Relaxed structures from a DFT study of a free-standing (101) film of 5 cation layers cut from tetragonal (P42/nmc) HfO2; indexed on a 3.6 × 3.6 × 5.2 Å cell, with 4 × (O replaced by NH) on each face per 45 Å² cell

They can include metastable forms, forms that only their symmetry keeps from distorting, and reference structures, such as a clean host or a free molecule. Many lattices were held, and may come from another functional. Learned potentials proposed many of the starting structures, and made any amorphous part.

A film (8 H, 20 Hf, 8 N and 32 O atoms), relaxed in r2SCAN+rVV10:
68
Lattice="7.1306 0 0 3.5653 6.2695 0 0 0 29.7" pbc="T T F"
H 3.563 0.271 6.984
H 7.127 0.271 6.984
H 5.342 3.667 7.091
H 8.908 3.668 7.091
N 3.563 0.328 8.004
N 7.128 0.328 8.004
N 5.344 3.637 8.114
N 8.909 3.638 8.113
Hf 3.561 4.625 8.999
Hf 7.126 4.625 9
Hf 1.778 1.445 9.062
Hf 5.343 1.445 9.062
O 3.561 2.344 9.716
O 7.127 2.345 9.715
O 5.345 5.782 9.869
O 8.909 5.781 9.869
O 3.563 4.449 11.065
O 7.127 4.449 11.066
O 1.779 1.626 11.313
O 5.345 1.627 11.312
Hf 3.562 2.545 11.904
Hf 7.127 2.545 11.904
Hf 5.345 5.656 11.949
Hf 8.91 5.656 11.948
O 3.563 0.257 12.542
O 7.127 0.256 12.543
O 5.344 3.755 12.777
O 8.911 3.755 12.776
O 3.561 2.363 13.989
O 7.128 2.363 13.988
O 5.345 5.875 14.253
O 8.91 5.874 14.254
Hf 3.563 0.485 14.842
Hf 7.128 0.485 14.842
Hf 5.345 3.592 14.858
Hf 8.911 3.592 14.858
O 3.563 4.473 15.446
O 7.127 4.472 15.447
O 1.778 1.713 15.713
O 5.345 1.714 15.711
O 3.563 0.322 16.924
O 7.126 0.321 16.924
O 5.345 3.818 17.159
O 8.911 3.82 17.157
Hf 1.779 1.532 17.796
Hf 5.345 1.531 17.796
Hf 3.562 4.69 17.752
Hf 7.128 4.69 17.752
O 3.561 2.45 18.388
O 7.128 2.451 18.388
O 5.345 5.896 18.633
O 8.909 5.896 18.635
O 3.563 4.565 19.831
O 7.126 4.565 19.831
O 1.78 1.73 19.985
O 5.345 1.731 19.984
Hf 3.563 2.631 20.639
Hf 7.129 2.631 20.639
Hf 5.346 5.721 20.7
Hf 8.911 5.721 20.7
N 3.563 0.44 21.586
N 7.127 0.439 21.587
N 5.344 3.748 21.696
N 8.91 3.748 21.695
H 3.564 0.409 22.609
H 7.129 0.408 22.609
H 5.345 3.805 22.716
H 8.911 3.805 22.715

A film (8 H, 20 Hf, 8 N and 32 O atoms), relaxed in r2SCAN+rVV10:
68
Lattice="7.1306 0 0 3.5653 6.2695 0 0 0 29.8" pbc="T T F"
H 3.568 0.266 7.002
H 7.126 0.261 7.011
H 5.338 3.659 7.113
H 8.917 3.663 7.112
N 3.566 0.323 8.022
N 7.128 0.318 8.031
N 5.339 3.629 8.136
N 8.919 3.629 8.135
Hf 3.563 4.616 9.016
Hf 7.128 4.615 9.028
Hf 1.78 1.44 9.082
Hf 5.346 1.437 9.085
O 7.13 2.35 9.724
O 3.564 2.324 9.751
O 5.359 5.775 9.888
O 8.899 5.773 9.894
O 3.569 4.443 11.074
O 7.124 4.438 11.101
O 1.768 1.619 11.336
O 5.362 1.62 11.338
Hf 3.564 2.535 11.929
Hf 7.131 2.539 11.932
Hf 5.348 5.649 11.962
Hf 8.914 5.654 11.971
O 3.564 0.269 12.536
O 7.133 0.224 12.589
O 5.324 3.751 12.806
O 8.93 3.754 12.797
O 3.548 2.348 14.026
O 7.133 2.355 13.993
O 5.378 5.868 14.279
O 8.887 5.879 14.276
Hf 3.564 0.484 14.862
Hf 7.139 0.461 14.87
Hf 5.347 3.622 14.882
Hf 8.928 3.593 14.874
O 3.565 4.503 15.391
O 7.147 4.43 15.516
O 1.733 1.721 15.748
O 5.366 1.726 15.722
O 3.508 0.321 16.918
O 7.123 0.3 16.97
O 8.97 3.801 17.225
O 5.321 3.869 17.222
Hf 5.415 1.528 17.748
Hf 1.803 1.579 17.81
Hf 7.158 4.691 17.784
Hf 3.565 4.709 17.931
O 3.635 2.386 18.438
O 7.143 2.466 18.371
O 8.821 5.919 18.608
O 5.327 6.006 18.763
O 7.106 4.546 19.877
O 5.471 1.656 19.993
N 3.471 4.569 20.008
O 1.804 2.008 20.144
Hf 3.734 2.537 20.555
Hf 7.127 2.667 20.706
Hf 8.93 5.81 20.678
Hf 5.257 5.664 20.783
O 3.549 0.475 21.364
N 7.15 0.506 21.691
N 5.342 3.67 21.771
N 8.415 4.071 22.122
H 7.121 0.515 22.713
H 9.173 3.713 22.704
H 5.344 3.661 22.792
H 7.758 4.461 22.798

A film (8 H, 20 Hf, 8 N and 32 O atoms), relaxed in r2SCAN+rVV10:
68
Lattice="7.1306 0 0 3.5653 6.2695 0 0 0 29.9" pbc="T T F"
H 7.129 0.403 7.026
H 8.287 5.87 7.017
H 3.306 0.348 7.118
H 5.356 3.544 7.105
N 7.632 6.259 7.696
N 7.134 0.394 8.046
N 5.325 3.553 8.127
O 8.934 3.589 8.455
Hf 3.657 4.669 9.031
Hf 5.353 1.396 9.113
Hf 7.112 4.521 9.141
Hf 1.613 1.528 9.262
O 3.543 2.044 9.682
O 7.008 2.41 9.821
N 5.445 5.766 9.802
O 8.94 5.785 9.947
O 3.605 4.318 11.046
O 7.212 4.414 11.214
O 1.706 1.673 11.383
O 5.342 1.602 11.452
Hf 5.349 5.623 11.878
Hf 3.542 2.481 12.009
Hf 8.882 5.651 12.036
Hf 7.065 2.537 12.078
O 7.157 0.175 12.612
O 3.51 0.271 12.577
O 5.349 3.766 12.864
O 8.976 3.752 12.892
O 3.587 2.338 14.08
O 7.13 2.332 14.09
O 8.881 5.911 14.313
O 5.375 5.842 14.43
Hf 7.143 0.426 14.949
Hf 8.933 3.587 14.948
Hf 3.553 0.48 14.954
Hf 5.343 3.642 14.953
O 3.545 4.495 15.471
O 7.17 4.427 15.588
O 1.768 1.73 15.822
O 5.355 1.736 15.812
O 3.509 0.315 17.01
O 7.137 0.302 17.038
O 8.975 3.797 17.324
O 5.329 3.893 17.29
Hf 5.42 1.53 17.823
Hf 1.813 1.587 17.892
Hf 7.169 4.685 17.865
Hf 3.572 4.714 18.024
O 7.143 2.466 18.449
O 3.649 2.395 18.518
O 8.84 5.922 18.687
O 5.314 6.019 18.855
O 7.11 4.552 19.954
O 5.478 1.657 20.079
N 3.475 4.571 20.099
O 1.812 2.024 20.219
Hf 3.742 2.539 20.639
Hf 7.133 2.671 20.788
Hf 8.939 5.816 20.76
Hf 5.264 5.668 20.87
O 3.552 0.479 21.446
N 7.161 0.515 21.774
N 5.351 3.673 21.855
N 8.418 4.078 22.205
H 7.13 0.524 22.796
H 9.178 3.719 22.784
H 5.357 3.664 22.876
H 7.763 4.467 22.883

A film (8 H, 20 Hf, 8 N and 32 O atoms), relaxed in r2SCAN+rVV10:
68
Lattice="7.1306 0 0 3.5653 6.2695 0 0 0 30.1" pbc="T T F"
H 3.467 0.301 7.026
H 9.59 5.637 7.01
H 5.545 3.58 7.11
H 0.28 0.159 7.237
N 10.19 6.013 7.742
N 3.563 0.348 8.041
N 5.546 3.474 8.128
O 8.915 3.53 8.64
Hf 5.363 1.315 9.053
Hf 7.163 4.627 9.138
Hf 3.765 4.329 9.153
Hf 2.104 1.51 9.336
O 7.194 1.673 9.838
O 5.342 5.722 9.769
N 3.849 2.39 9.93
O 8.517 5.877 10.183
O 6.645 3.992 10.992
O 3.542 4.632 11.149
O 2.03 1.441 11.431
Hf 5.433 5.551 11.942
O 5.378 1.573 12.037
Hf 7.333 2.335 12.048
Hf 3.658 2.695 12.118
Hf 9.119 5.756 12.229
O 8.897 3.72 12.694
O 0.281 0.311 12.812
O 7.149 5.904 12.882
O 4.898 3.981 13.183
O 3.076 2.002 13.994
O 7.097 2.572 14.063
O 9.174 5.751 14.37
Hf 8.995 3.54 14.9
Hf 3.768 0.352 15.011
O 5.353 5.883 15.015
Hf 7.209 0.691 15.104
Hf 5.545 3.778 15.169
O 5.313 1.756 15.666
O 7.392 4.585 15.722
O 3.57 3.946 15.854
O 1.294 2.011 16.153
O 6.624 0.055 16.967
O 3.551 0.561 17.059
O 5.605 3.781 17.322
Hf 5.408 1.599 17.817
O 8.906 3.927 17.972
Hf 3.756 4.657 17.97
Hf 7.18 4.957 18.103
Hf 1.983 1.779 18.173
O 5.268 6.013 18.614
O 3.837 2.627 18.679
O 7.095 2.072 18.778
O 4.883 0.069 19.159
O 6.683 4.431 20.016
O 3.507 4.81 20.036
N 2.019 1.752 20.266
Hf 7.353 2.59 20.827
Hf 5.39 5.974 20.86
O 5.348 2.049 20.984
Hf 3.54 2.972 20.972
Hf 8.962 6.096 21.088
O 7.229 0.595 21.695
N 8.82 3.944 21.879
N 3.537 0.234 22.011
N 4.73 4.343 22.401
H 5.452 3.863 22.932
H 8.691 3.968 22.893
H 7.014 6.196 22.98
H 4.197 4.868 23.09
